Relaxed structures: Hf2Mo2C3

Films of Hf2Mo2C3 with (001) faces were cut to different thicknesses. Each has the bulk's composition, and bare surfaces. Indices refer to the conventional cell of the ordered crystal (C2/m). The in-plane lattice was held at the bulk's, and all atoms relaxed.

The (001) surface of Hf2Mo2C3 (C2/m), 5.2 Å film, relaxed in r2SCAN:
7
Lattice="3.1802 0 0 -1.5901 5.3493 0 0 0 16.6715" pbc="T T F"
Mo 1.59 2.877 6.668
C 0 1.59 6.873
Hf 1.59 0.065 7.57
C 1.59 3.921 8.336
Hf 0 2.428 9.102
C 1.59 0.903 9.799
Mo 1.59 4.966 10.003

The (001) surface of Hf2Mo2C3 (C2/m), 5.2 Å film, relaxed in PBEsol:
7
Lattice="3.1567 0 0 -1.5784 5.3101 0 0 0 16.6715" pbc="T T F"
Mo 1.578 2.86 6.664
C 0 1.58 6.875
Hf 1.578 0.065 7.583
C 1.578 3.893 8.336
Hf 0 2.41 9.089
C 1.578 0.895 9.797
Mo 1.578 4.926 10.007

The (001) surface of Hf2Mo2C3 (C2/m), 10.4 Å film, relaxed in r2SCAN:
14
Lattice="3.1802 0 0 -1.5901 5.3493 0 0 0 21.8771" pbc="T T F"
Mo 1.59 3.084 6.602
C 0 1.789 6.945
Hf 1.59 0.266 7.566
C 1.59 4.052 8.279
Hf 0 2.591 9.172
C 1.59 1.036 9.629
Mo 1.59 5.049 10.129
Mo 1.59 1.366 11.748
C 0 0.03 12.248
Hf 0 3.824 12.705
C 1.59 2.364 13.599
Hf 0 0.799 14.311
C 0 4.627 14.932
Mo 1.59 3.332 15.275

The (001) surface of Hf2Mo2C3 (C2/m), 10.4 Å film, relaxed in PBEsol:
14
Lattice="3.1567 0 0 -1.5784 5.3101 0 0 0 21.8771" pbc="T T F"
Mo 1.578 3.026 6.617
C 0 1.747 6.948
Hf 1.578 0.227 7.589
C 1.578 4 8.298
Hf 0 2.546 9.165
C 1.578 1.001 9.638
Mo 1.578 4.988 10.138
Mo 1.578 1.38 11.739
C 0 0.057 12.239
Hf 0 3.823 12.712
C 1.578 2.368 13.579
Hf 0 0.832 14.288
C 0 4.622 14.929
Mo 1.578 3.342 15.26
